Relaxed surfaces of Co7Al (Fm-3m)

Miller indices refer to the conventional cell with roughly a = 7.1 Å. A slab's termination, or an adsorbate's site, needn't be the most stable one. Unless it was free, the lattice is the bulk crystal's, which may come from another functional.

A (111) slab (3 Al and 21 Co atoms, net moment 32.5 μB), relaxed in RPBE with the first 12 atoms held:
24
Lattice="5.0657 0 0 -2.5329 4.3871 0 0 0 24.3604" pbc="T T F"
Co -1.248 2.204 5.782
Co 1.248 2.204 5.782
Co 0 4.366 5.782
Co 0 0 5.863
Co 0 1.469 7.811
Al 2.533 1.462 7.843
Co -1.26 3.652 7.811
Co 1.26 3.652 7.811
Co 1.266 0.731 9.896
Co 3.799 0.731 9.896
Co 0 2.925 9.896
Co 2.533 2.925 9.896
Co 2.533 0.004 11.936
Co 1.27 2.191 11.936
Co 3.796 2.191 11.936
Al 0 0 11.991
Co 2.533 1.462 13.969
Co 0 1.502 14.052
Co -1.232 3.636 14.052
Co 1.232 3.636 14.052
Co 1.262 0.729 15.998
Co 3.803 0.729 15.998
Co 2.533 2.929 15.998
Al 0 2.925 16.296

A (111) slab (3 Al and 21 Co atoms, net moment 32.5 μB), relaxed in RPBE with the first 12 atoms held:
24
Lattice="5.0657 0 0 -2.5329 4.3871 0 0 0 24.3604" pbc="T T F"
Al 0 2.925 5.558
Co 1.262 0.728 5.847
Co 3.804 0.728 5.847
Co 2.533 2.93 5.847
Co 0 1.496 7.8
Co -1.237 3.639 7.8
Co 1.237 3.639 7.8
Co 2.533 1.462 7.869
Al 0 0 9.896
Co 2.533 0 9.896
Co -1.266 2.194 9.896
Co 1.266 2.194 9.896
Co 1.266 0.731 11.95
Co 3.8 0.731 11.95
Co 2.533 2.925 11.95
Co 0 2.925 11.96
Co 0 1.469 14.04
Al 2.533 1.462 14.003
Co -1.261 3.653 14.04
Co 1.261 3.653 14.04
Co 0 0 15.988
Co -1.248 2.204 16.067
Co 1.248 2.204 16.067
Co 0 4.366 16.067

A (111) slab with Cl added as an adsorbate (9 Al, 1 Cl and 63 Co atoms, net moment 97.6 μB), relaxed in RPBE with the first 36 atoms held:
73
Lattice="0 8.7741 0 -7.5986 4.3871 0 0 0 24.3604" pbc="T T F"
Al -5.066 2.925 5.558
Al 0 2.925 5.558
Al -2.533 7.312 5.558
Co -1.262 0.728 5.847
Co -2.533 2.93 5.847
Co -6.337 5.115 5.847
Co -3.794 5.115 5.847
Co -1.271 5.115 5.847
Co -5.066 7.317 5.847
Co 0 7.317 5.847
Co -6.327 9.502 5.847
Co -3.804 9.502 5.847
Co 0 1.496 7.8
Co -6.303 3.639 7.8
Co -3.828 3.639 7.8
Co -1.237 3.639 7.8
Co -2.533 5.883 7.8
Co -6.361 8.026 7.8
Co -3.77 8.026 7.8
Co -1.295 8.026 7.8
Co -5.066 10.27 7.8
Co -2.533 1.462 7.869
Co -5.066 5.849 7.869
Co 0 5.849 7.869
Al 0 0 9.896
Co -3.799 2.194 9.896
Co -1.266 2.194 9.896
Co -5.066 4.387 9.896
Al -2.533 4.387 9.896
Co 0 4.387 9.896
Co -6.332 6.581 9.896
Co -3.799 6.581 9.896
Co -1.266 6.581 9.896
Al -5.066 8.774 9.896
Co -2.533 8.774 9.896
Co -6.332 10.968 9.896
Co -6.339 5.123 11.943
Co -3.799 5.11 11.943
Co -1.266 5.11 11.943
Co -5.058 7.316 11.943
Co -0.007 7.316 11.943
Co -6.325 9.51 11.943
Co -1.278 0.738 11.977
Co -5.067 2.926 11.96
Co -2.533 2.911 11.977
Co -7.597 7.313 11.96
Co -2.533 7.31 11.96
Co -3.788 9.512 11.977
Co -6.333 3.656 14.017
Al -5.066 5.849 13.975
Co -2.533 5.848 14.017
Al 0 5.849 13.975
Co -6.331 8.043 14.017
Al -2.533 1.462 14.122
Co -0.009 1.479 14.056
Co -3.809 3.64 14.056
Co -1.257 3.64 14.056
Co -3.78 8.043 14.056
Co -1.285 8.043 14.056
Co -5.056 10.253 14.056
Co -7.566 4.368 15.98
Co -5.074 4.382 16.042
Co -2.533 4.425 15.98
Co -6.332 6.59 16.042
Co -3.791 6.576 16.042
Co -1.274 6.576 16.042
Co -7.591 8.77 16.042
Co -5.099 8.755 15.98
Co -6.332 10.977 16.042
Co -3.89 2.246 16.176
Co -1.176 2.246 16.176
Co -2.533 8.67 16.176
Cl -2.533 1.462 17.943

A (111) slab with Cl added as an adsorbate (9 Al, 1 Cl and 63 Co atoms, net moment 97.6 μB), relaxed in RPBE with the first 36 atoms held:
73
Lattice="0 8.7741 0 -7.5986 4.3871 0 0 0 24.3604" pbc="T T F"
Al -5.066 2.925 5.558
Al 0 2.925 5.558
Al -2.533 7.312 5.558
Co -1.262 0.728 5.847
Co -2.533 2.93 5.847
Co -6.337 5.115 5.847
Co -3.794 5.115 5.847
Co -1.271 5.115 5.847
Co -5.066 7.317 5.847
Co 0 7.317 5.847
Co -6.327 9.502 5.847
Co -3.804 9.502 5.847
Co 0 1.496 7.8
Co -6.303 3.639 7.8
Co -3.828 3.639 7.8
Co -1.237 3.639 7.8
Co -2.533 5.883 7.8
Co -6.361 8.026 7.8
Co -3.77 8.026 7.8
Co -1.295 8.026 7.8
Co -5.066 10.27 7.8
Co -2.533 1.462 7.869
Co -5.066 5.849 7.869
Co 0 5.849 7.869
Al 0 0 9.896
Co -3.799 2.194 9.896
Co -1.266 2.194 9.896
Co -5.066 4.387 9.896
Al -2.533 4.387 9.896
Co 0 4.387 9.896
Co -6.332 6.581 9.896
Co -3.799 6.581 9.896
Co -1.266 6.581 9.896
Al -5.066 8.774 9.896
Co -2.533 8.774 9.896
Co -6.332 10.968 9.896
Co -1.258 0.731 11.95
Co -2.543 2.925 11.943
Co -1.272 5.116 11.939
Co -6.334 9.491 11.943
Co -3.801 9.496 11.939
Co -7.592 11.701 11.95
Co -0.002 2.918 11.966
Co -6.332 5.115 11.986
Co -3.812 5.122 11.969
Co -5.065 7.293 11.969
Co -2.522 7.315 11.962
Co -5.069 11.696 11.966
Co -1.263 3.646 14.014
Al -0.003 5.838 13.974
Co -2.537 5.855 14.031
Co -3.791 8.027 14.031
Co -1.252 8.045 14.043
Co -5.067 10.234 14.014
Al -2.539 10.23 13.974
Co -3.81 3.652 14.05
Al -5.077 5.837 14.099
Co -7.597 5.853 14.096
Co -6.335 8.026 14.05
Co -6.323 12.42 14.096
Co -1.305 2.233 16.039
Co -2.531 4.396 15.978
Co -0.009 4.363 16.041
Co -1.265 6.579 16.04
Co -5.05 8.76 15.978
Co -2.527 8.764 16.04
Co -6.311 10.903 16.039
Co -3.817 10.96 16.042
Co -3.72 6.619 16.087
Co -0.016 8.757 16.084
Co -5.017 4.307 16.175
Co -6.37 6.651 16.175
Cl -6.302 5.129 17.946

A (111) slab with H added as an adsorbate (9 Al, 63 Co and 1 H atoms, net moment 97.4 μB), relaxed in RPBE with the first 36 atoms held:
73
Lattice="0 8.7741 0 -7.5986 4.3871 0 0 0 24.3604" pbc="T T F"
Co -3.817 2.204 5.782
Co -1.248 2.204 5.782
Co -5.066 4.366 5.782
Co 0 4.366 5.782
Co -6.35 6.591 5.782
Co -3.781 6.591 5.782
Co -1.284 6.591 5.782
Co -2.533 8.753 5.782
Co -6.314 10.978 5.782
Co 0 0 5.863
Co -2.533 4.387 5.863
Co -5.066 8.774 5.863
Al -2.533 1.462 7.843
Co 0 1.469 7.811
Co -6.326 3.652 7.811
Co -3.805 3.652 7.811
Co -1.26 3.652 7.811
Al -5.066 5.849 7.843
Al 0 5.849 7.843
Co -2.533 5.856 7.811
Co -6.338 8.039 7.811
Co -3.793 8.039 7.811
Co -1.272 8.039 7.811
Co -5.066 10.243 7.811
Co -1.266 0.731 9.896
Co -5.066 2.925 9.896
Co -2.533 2.925 9.896
Co 0 2.925 9.896
Co -6.332 5.118 9.896
Co -3.799 5.118 9.896
Co -1.266 5.118 9.896
Co -5.066 7.312 9.896
Co -2.533 7.312 9.896
Co 0 7.312 9.896
Co -6.332 9.505 9.896
Co -3.799 9.505 9.896
Co -3.795 2.191 11.948
Co -1.27 2.191 11.948
Co -5.064 4.39 11.939
Co -0.002 4.39 11.939
Co -6.33 6.577 11.939
Co -3.803 6.58 11.939
Co -1.263 6.58 11.939
Co -2.533 8.779 11.948
Co -6.334 10.964 11.939
Al -0.001 0 11.996
Al -2.533 4.386 11.996
Al -5.065 8.774 11.996
Co -2.533 1.462 13.984
Co -6.294 3.634 14.049
Co -5.066 5.849 13.969
Co 0 5.849 13.969
Co -2.533 5.894 14.049
Co -6.371 8.021 14.049
Co -0.003 1.49 14.068
Co -3.822 3.64 14.068
Co -1.244 3.64 14.068
Co -3.774 8.031 14.068
Co -1.292 8.031 14.068
Co -5.063 10.264 14.068
Co -6.337 5.111 16.001
Co -3.791 5.117 16.001
Co -1.275 5.117 16.001
Co -5.069 7.319 16.001
Co -6.327 9.498 16.001
Co -7.595 11.706 16.001
Co -1.258 0.726 16.054
Co -2.533 2.934 16.054
Co -3.808 9.5 16.054
Al -5.065 2.924 16.28
Al -0.001 2.924 16.28
Al -2.533 7.313 16.28
H -2.533 1.462 17.017

A (111) slab with H added as an adsorbate (9 Al, 63 Co and 1 H atoms, net moment 97.4 μB), relaxed in RPBE with the first 36 atoms held:
73
Lattice="0 8.7741 0 -7.5986 4.3871 0 0 0 24.3604" pbc="T T F"
Al -5.066 2.925 5.558
Al 0 2.925 5.558
Al -2.533 7.312 5.558
Co -1.262 0.728 5.847
Co -2.533 2.93 5.847
Co -6.337 5.115 5.847
Co -3.794 5.115 5.847
Co -1.271 5.115 5.847
Co -5.066 7.317 5.847
Co 0 7.317 5.847
Co -6.327 9.502 5.847
Co -3.804 9.502 5.847
Co 0 1.496 7.8
Co -6.303 3.639 7.8
Co -3.828 3.639 7.8
Co -1.237 3.639 7.8
Co -2.533 5.883 7.8
Co -6.361 8.026 7.8
Co -3.77 8.026 7.8
Co -1.295 8.026 7.8
Co -5.066 10.27 7.8
Co -2.533 1.462 7.869
Co -5.066 5.849 7.869
Co 0 5.849 7.869
Al 0 0 9.896
Co -3.799 2.194 9.896
Co -1.266 2.194 9.896
Co -5.066 4.387 9.896
Al -2.533 4.387 9.896
Co 0 4.387 9.896
Co -6.332 6.581 9.896
Co -3.799 6.581 9.896
Co -1.266 6.581 9.896
Al -5.066 8.774 9.896
Co -2.533 8.774 9.896
Co -6.332 10.968 9.896
Co -1.268 0.732 11.961
Co -5.067 2.925 11.965
Co -2.533 2.922 11.961
Co -6.333 5.12 11.952
Co -3.8 5.116 11.952
Co -1.265 5.116 11.952
Co -7.598 7.312 11.965
Co -5.064 7.312 11.952
Co -2.533 7.311 11.965
Co -0.002 7.312 11.952
Co -6.331 9.507 11.952
Co -3.797 9.506 11.961
Al -2.533 1.462 14.033
Co -6.329 3.654 14.043
Al -5.066 5.849 14.005
Al 0 5.849 14.005
Co -2.533 5.853 14.043
Co -6.335 8.041 14.043
Co -0.004 1.473 14.054
Co -3.806 3.647 14.054
Co -1.259 3.647 14.054
Co -3.788 8.041 14.054
Co -1.278 8.041 14.054
Co -5.062 10.247 14.054
Co -7.581 4.377 15.997
Co -2.533 4.407 15.997
Co -5.083 8.764 15.997
Co -3.816 2.203 16.119
Co -1.25 2.203 16.119
Co -5.061 4.364 16.066
Co -0.005 4.364 16.066
Co -6.355 6.588 16.066
Co -3.781 6.596 16.066
Co -1.284 6.596 16.066
Co -2.533 8.755 16.119
Co -6.31 10.975 16.066
H -2.533 1.462 17.087

A (111) slab with H added as an adsorbate (9 Al, 63 Co and 1 H atoms, net moment 97.3 μB), relaxed in RPBE with the first 36 atoms held:
73
Lattice="0 8.7741 0 -7.5986 4.3871 0 0 0 24.3604" pbc="T T F"
Al -5.066 2.925 5.558
Al 0 2.925 5.558
Al -2.533 7.312 5.558
Co -1.262 0.728 5.847
Co -2.533 2.93 5.847
Co -6.337 5.115 5.847
Co -3.794 5.115 5.847
Co -1.271 5.115 5.847
Co -5.066 7.317 5.847
Co 0 7.317 5.847
Co -6.327 9.502 5.847
Co -3.804 9.502 5.847
Co 0 1.496 7.8
Co -6.303 3.639 7.8
Co -3.828 3.639 7.8
Co -1.237 3.639 7.8
Co -2.533 5.883 7.8
Co -6.361 8.026 7.8
Co -3.77 8.026 7.8
Co -1.295 8.026 7.8
Co -5.066 10.27 7.8
Co -2.533 1.462 7.869
Co -5.066 5.849 7.869
Co 0 5.849 7.869
Al 0 0 9.896
Co -3.799 2.194 9.896
Co -1.266 2.194 9.896
Co -5.066 4.387 9.896
Al -2.533 4.387 9.896
Co 0 4.387 9.896
Co -6.332 6.581 9.896
Co -3.799 6.581 9.896
Co -1.266 6.581 9.896
Al -5.066 8.774 9.896
Co -2.533 8.774 9.896
Co -6.332 10.968 9.896
Co -1.266 0.731 11.961
Co -5.067 2.925 11.964
Co -2.532 2.921 11.96
Co -6.331 5.117 11.952
Co -3.796 5.115 11.95
Co -1.263 5.115 11.952
Co -7.597 7.312 11.965
Co -5.061 7.31 11.952
Co -2.532 7.31 11.965
Co -6.328 9.504 11.95
Co -3.795 9.506 11.96
Co -7.597 11.699 11.952
Al -2.528 1.46 14.033
Co -3.806 3.649 14.046
Al -5.059 5.848 14.001
Co -7.593 5.857 14.05
Co -2.529 5.854 14.042
Co -6.334 8.037 14.042
Co -1.27 8.034 14.05
Al -7.594 10.231 14.001
Co -5.063 10.246 14.046
Co -1.26 3.646 14.056
Co -6.337 3.658 14.056
Co -3.788 8.042 14.056
Co -7.596 4.385 16.025
Co -2.535 4.384 15.996
Co -5.064 8.778 15.996
Co -3.837 2.215 16.081
Co -1.246 2.209 16.108
Co -5.069 4.372 16.066
Co -6.327 6.6 16.067
Co -3.775 6.593 16.069
Co -1.281 6.566 16.067
Co -7.597 8.747 16.069
Co -2.536 8.749 16.108
Co -6.32 10.978 16.066
H -1.256 0.725 17.03

A (111) slab with CO added as an adsorbate (9 Al, 1 C, 63 Co and 1 O atoms, net moment 96.8 μB), relaxed in RPBE with the first 36 atoms held:
74
Lattice="0 8.7741 0 -7.5986 4.3871 0 0 0 24.3604" pbc="T T F"
Al -5.066 2.925 5.558
Al 0 2.925 5.558
Al -2.533 7.312 5.558
Co -1.262 0.728 5.847
Co -2.533 2.93 5.847
Co -6.337 5.115 5.847
Co -3.794 5.115 5.847
Co -1.271 5.115 5.847
Co -5.066 7.317 5.847
Co 0 7.317 5.847
Co -6.327 9.502 5.847
Co -3.804 9.502 5.847
Co 0 1.496 7.8
Co -6.303 3.639 7.8
Co -3.828 3.639 7.8
Co -1.237 3.639 7.8
Co -2.533 5.883 7.8
Co -6.361 8.026 7.8
Co -3.77 8.026 7.8
Co -1.295 8.026 7.8
Co -5.066 10.27 7.8
Co -2.533 1.462 7.869
Co -5.066 5.849 7.869
Co 0 5.849 7.869
Al 0 0 9.896
Co -3.799 2.194 9.896
Co -1.266 2.194 9.896
Co -5.066 4.387 9.896
Al -2.533 4.387 9.896
Co 0 4.387 9.896
Co -6.332 6.581 9.896
Co -3.799 6.581 9.896
Co -1.266 6.581 9.896
Al -5.066 8.774 9.896
Co -2.533 8.774 9.896
Co -6.332 10.968 9.896
Co -1.273 0.735 11.952
Co -5.066 2.925 11.968
Co -2.535 2.923 11.954
Co 0 2.925 11.958
Co -6.329 5.117 11.954
Co -3.802 5.117 11.954
Co -1.26 5.122 11.952
Co -5.066 7.304 11.952
Co -2.533 7.312 11.958
Co -6.333 9.508 11.954
Co -3.799 9.508 11.954
Co -7.596 11.697 11.954
Al -2.538 1.465 14.025
Co -1.262 3.649 14.032
Co -6.324 3.651 14.047
Co -3.808 3.651 14.047
Al -5.066 5.843 14.025
Co -7.595 5.857 14.032
Co -2.537 5.857 14.032
Co -6.34 8.043 14.032
Co -3.791 8.043 14.032
Co -1.271 8.036 14.032
Al -7.593 10.24 14.025
Co -5.066 10.246 14.047
Co -0.016 0.009 15.978
Co -2.517 4.396 15.978
Co -5.066 8.756 15.978
Co -3.806 2.198 16.133
Co -1.25 2.211 16.062
Co -5.066 4.379 16.133
Co -6.356 6.586 16.062
Co -3.776 6.586 16.062
Co -1.283 6.598 16.062
Co -7.592 8.751 16.062
Co -2.54 8.751 16.062
Co -6.325 10.972 16.133
C -5.066 2.925 17.495
O -5.066 2.925 18.69

A (111) slab with CO added as an adsorbate (9 Al, 1 C, 63 Co and 1 O atoms, net moment 96.4 μB), relaxed in RPBE with the first 36 atoms held:
74
Lattice="0 8.7741 0 -7.5986 4.3871 0 0 0 24.3604" pbc="T T F"
Al -5.066 2.925 5.558
Al 0 2.925 5.558
Al -2.533 7.312 5.558
Co -1.262 0.728 5.847
Co -2.533 2.93 5.847
Co -6.337 5.115 5.847
Co -3.794 5.115 5.847
Co -1.271 5.115 5.847
Co -5.066 7.317 5.847
Co 0 7.317 5.847
Co -6.327 9.502 5.847
Co -3.804 9.502 5.847
Co 0 1.496 7.8
Co -6.303 3.639 7.8
Co -3.828 3.639 7.8
Co -1.237 3.639 7.8
Co -2.533 5.883 7.8
Co -6.361 8.026 7.8
Co -3.77 8.026 7.8
Co -1.295 8.026 7.8
Co -5.066 10.27 7.8
Co -2.533 1.462 7.869
Co -5.066 5.849 7.869
Co 0 5.849 7.869
Al 0 0 9.896
Co -3.799 2.194 9.896
Co -1.266 2.194 9.896
Co -5.066 4.387 9.896
Al -2.533 4.387 9.896
Co 0 4.387 9.896
Co -6.332 6.581 9.896
Co -3.799 6.581 9.896
Co -1.266 6.581 9.896
Al -5.066 8.774 9.896
Co -2.533 8.774 9.896
Co -6.332 10.968 9.896
Co -6.333 5.119 11.95
Co -3.799 5.112 11.95
Co -1.264 5.112 11.95
Co -5.061 7.31 11.95
Co -0.002 7.31 11.95
Co -6.328 9.506 11.95
Co -2.531 2.913 11.963
Co -7.597 7.31 11.96
Co -2.531 7.309 11.96
Co -3.79 9.508 11.963
Co -1.273 9.508 11.963
Co -5.064 11.697 11.96
Co -3.805 3.651 14.042
Co -1.255 3.651 14.042
Al -5.063 5.846 13.997
Co -7.593 5.853 14.041
Co -2.53 5.857 14.034
Co -6.339 8.033 14.033
Co -3.791 8.033 14.042
Co -1.269 8.033 14.042
Al -7.596 10.233 13.997
Co -5.066 10.24 14.042
Co -6.319 12.42 14.034
Al -2.53 10.233 14.071
Co -2.529 4.398 15.985
Co -5.076 8.761 15.985
Co -7.58 13.148 15.985
Co -1.236 2.203 16.135
Co -5.059 4.363 16.053
Co -6.346 6.583 16.053
Co -3.78 6.586 16.053
Co -1.278 6.587 16.053
Co -7.596 8.75 16.053
Co -2.529 8.738 16.134
Co -6.311 10.97 16.053
Co -3.822 10.977 16.135
C -2.527 1.459 17.461
O -2.528 10.231 18.656

A (111) slab with CO added as an adsorbate (9 Al, 1 C, 63 Co and 1 O atoms, net moment 96.2 μB), relaxed in RPBE with the first 36 atoms held:
74
Lattice="0 8.7741 0 -7.5986 4.3871 0 0 0 24.3604" pbc="T T F"
Al -5.066 2.925 5.558
Al 0 2.925 5.558
Al -2.533 7.312 5.558
Co -1.262 0.728 5.847
Co -2.533 2.93 5.847
Co -6.337 5.115 5.847
Co -3.794 5.115 5.847
Co -1.271 5.115 5.847
Co -5.066 7.317 5.847
Co 0 7.317 5.847
Co -6.327 9.502 5.847
Co -3.804 9.502 5.847
Co 0 1.496 7.8
Co -6.303 3.639 7.8
Co -3.828 3.639 7.8
Co -1.237 3.639 7.8
Co -2.533 5.883 7.8
Co -6.361 8.026 7.8
Co -3.77 8.026 7.8
Co -1.295 8.026 7.8
Co -5.066 10.27 7.8
Co -2.533 1.462 7.869
Co -5.066 5.849 7.869
Co 0 5.849 7.869
Al 0 0 9.896
Co -3.799 2.194 9.896
Co -1.266 2.194 9.896
Co -5.066 4.387 9.896
Al -2.533 4.387 9.896
Co 0 4.387 9.896
Co -6.332 6.581 9.896
Co -3.799 6.581 9.896
Co -1.266 6.581 9.896
Al -5.066 8.774 9.896
Co -2.533 8.774 9.896
Co -6.332 10.968 9.896
Co -2.537 2.924 11.948
Co -3.798 5.122 11.948
Co -1.264 5.115 11.948
Co -5.062 7.311 11.948
Co -6.335 9.502 11.948
Co -3.801 9.509 11.948
Co -1.266 0.731 11.952
Co -5.071 2.928 11.963
Co 0 2.919 11.963
Co -6.333 5.118 11.952
Co -2.528 7.315 11.963
Co 0 7.313 11.952
Al -2.535 1.463 14.001
Co -1.264 3.648 14.035
Co -3.807 3.657 14.035
Al 0 5.847 14.001
Al -5.064 5.851 14.001
Co -2.528 5.856 14.035
Co -6.335 8.035 14.035
Co -3.791 8.044 14.035
Co -5.071 10.243 14.035
Co 0 1.464 14.059
Co -6.331 3.655 14.059
Co -1.268 8.042 14.059
Co -2.533 4.387 15.982
Co -5.066 8.774 15.982
Co 0 0 16.119
Co -3.822 2.206 16.052
Co -1.26 2.217 16.059
Co -5.049 4.37 16.059
Co 0 4.361 16.052
Co -6.339 6.604 16.059
Co -3.777 6.594 16.052
Co -1.29 6.574 16.059
Co -2.55 8.757 16.059
Co -6.308 10.961 16.059
C 0 0 17.865
O 0 0 19.031
